Relaxed surfaces of Ag2CdSiTe2Se2 (C2)

Miller indices refer to the conventional cell with roughly a = 13.8 Å, b = 6.1 Å, c = 6.1 Å, beta = 115.6°. A slab's termination, or an adsorbate's site, needn't be the most stable one. Unless it was free, the lattice is the bulk crystal's, which may come from another functional.

A (100) slab (4 Ag, 2 Cd, 4 Se, 2 Si and 4 Te atoms), relaxed in RPBE with the first 11 atoms held:
16
Lattice="6.1993 0 0 0 6.2306 0 0 0 27.0804" pbc="T T F"
Ag 0.114 0.096 7.181
Te 4.225 4.736 7.464
Se 1.999 1.653 7.72
Cd 6.156 3.136 9.048
Si 3.095 0.153 9.138
Se 4.571 1.316 10.531
Te 1.634 4.93 10.692
Ag 3.187 3.036 12.052
Ag 5.995 6.151 12.529
Te 1.349 1.814 13.888
Se 4.611 4.432 14.049
Si 6.09 3.272 15.44
Cd 3.037 0.024 15.528
Se 0.989 4.764 16.859
Te 4.96 1.617 17.112
Ag 2.857 3.186 17.394

A (100) slab (4 Ag, 2 Cd, 4 Se, 2 Si and 4 Te atoms), relaxed in r2SCAN+rVV10:
16
Lattice="6.0445 0 0 0 6.004 0 0 0 26.6642" pbc="T T F"
Ag 0.099 5.905 8.489
Te 4.549 1.937 8.633
Se 1.663 4.049 8.888
Cd 3.082 0.015 10.213
Si 0.156 3.008 10.272
Se 1.253 1.495 11.617
Te 4.816 4.43 11.854
Ag 2.921 2.848 13.032
Ag 5.943 0.321 13.632
Te 1.794 4.743 14.81
Se 4.275 1.674 15.048
Si 3.178 0.161 16.392
Cd 0.06 3.154 16.451
Se 4.685 5.124 17.776
Te 1.527 1.232 18.031
Ag 3.122 3.268 18.175

A (100) slab with H added as an adsorbate (4 Ag, 2 Cd, 1 H, 4 Se, 2 Si and 4 Te atoms, net moment 1 μB), relaxed in r2SCAN+rVV10 with the first 9 atoms held:
17
Lattice="0 6.004 0 -6.0445 0 0 0 0 26.6642" pbc="T T F"
Ag -5.945 5.905 7.239
Te -1.496 1.937 7.383
Se -4.382 4.049 7.638
Cd -2.963 0.015 8.963
Si -5.889 3.008 9.022
Se -4.792 1.495 10.367
Te -1.228 4.43 10.604
Ag -3.123 2.848 11.782
Ag -0.101 0.321 12.382
Te -4.336 4.659 13.601
Se -1.746 1.696 13.796
Si -2.89 0.15 15.039
Cd -0.123 3.266 15.397
H -3.94 0.916 15.834
Se -1.527 5.232 16.588
Ag -3.293 3.617 17.235
Te -5.183 1.894 17.63

A (100) slab with H added as an adsorbate (4 Ag, 2 Cd, 1 H, 4 Se, 2 Si and 4 Te atoms), relaxed in r2SCAN+rVV10 with the first 9 atoms held:
17
Lattice="0 6.004 0 -6.0445 0 0 0 0 26.6642" pbc="T T F"
Ag -5.945 5.905 7.239
Te -1.496 1.937 7.383
Se -4.382 4.049 7.638
Cd -2.963 0.015 8.963
Si -5.889 3.008 9.022
Se -4.792 1.495 10.367
Te -1.228 4.43 10.604
Ag -3.123 2.848 11.782
Ag -0.101 0.321 12.382
Te -4.288 4.726 13.588
Se -1.743 1.672 13.797
Si -2.828 0.147 15.114
Cd -6.01 3.1 15.287
Se -1.512 4.935 16.522
Te -4.329 1.27 16.844
Ag -3.844 4.126 17.175
H -5.365 3.877 17.719

A (100) slab with H added as an adsorbate (4 Ag, 2 Cd, 1 H, 4 Se, 2 Si and 4 Te atoms, net moment 1 μB), relaxed in r2SCAN+rVV10 with the first 9 atoms held:
17
Lattice="0 6.004 0 -6.0445 0 0 0 0 26.6642" pbc="T T F"
Ag -5.945 5.905 7.239
Te -1.496 1.937 7.383
Se -4.382 4.049 7.638
Cd -2.963 0.015 8.963
Si -5.889 3.008 9.022
Se -4.792 1.495 10.367
Te -1.228 4.43 10.604
Ag -3.123 2.848 11.782
Ag -0.101 0.321 12.382
Te -4.376 4.717 13.677
Se -1.744 1.636 13.805
Si -3.018 0.254 15.208
Cd -0.211 3.344 15.357
Ag -3.32 2.609 16.211
Se -1.942 4.902 16.675
Te -5.493 1.962 17.743
H -5.478 3.418 18.557

A (100) slab with H added as an adsorbate (4 Ag, 2 Cd, 1 H, 4 Se, 2 Si and 4 Te atoms, net moment 1 μB), relaxed in r2SCAN+rVV10 with the first 9 atoms held:
17
Lattice="0 6.004 0 -6.0445 0 0 0 0 26.6642" pbc="T T F"
Ag -5.945 5.905 7.239
Te -1.496 1.937 7.383
Se -4.382 4.049 7.638
Cd -2.963 0.015 8.963
Si -5.889 3.008 9.022
Se -4.792 1.495 10.367
Te -1.228 4.43 10.604
Ag -3.123 2.848 11.782
Ag -0.101 0.321 12.382
Te -4.371 4.651 13.596
Se -1.718 1.614 13.857
Si -2.824 0.025 15.145
Cd -5.871 2.958 15.412
Ag -2.769 3.703 16.177
Te -4.099 1.307 16.873
Se -0.665 4.231 17.624
H -0.723 2.965 18.373

A (100) slab (4 Ag, 2 Cd, 4 Se, 2 Si and 4 Te atoms), relaxed in r2SCAN+rVV10 with the first 9 atoms held:
16
Lattice="0 6.004 0 -6.0445 0 0 0 0 26.6642" pbc="T T F"
Ag -5.945 5.905 7.239
Te -1.496 1.937 7.383
Se -4.382 4.049 7.638
Cd -2.963 0.015 8.963
Si -5.889 3.008 9.022
Se -4.792 1.495 10.367
Te -1.228 4.43 10.604
Ag -3.123 2.848 11.782
Ag -0.101 0.321 12.382
Te -4.254 4.739 13.56
Se -1.771 1.669 13.799
Si -2.863 0.154 15.141
Cd -5.98 3.144 15.202
Se -1.355 5.113 16.524
Te -4.511 1.222 16.784
Ag -2.928 3.266 16.921
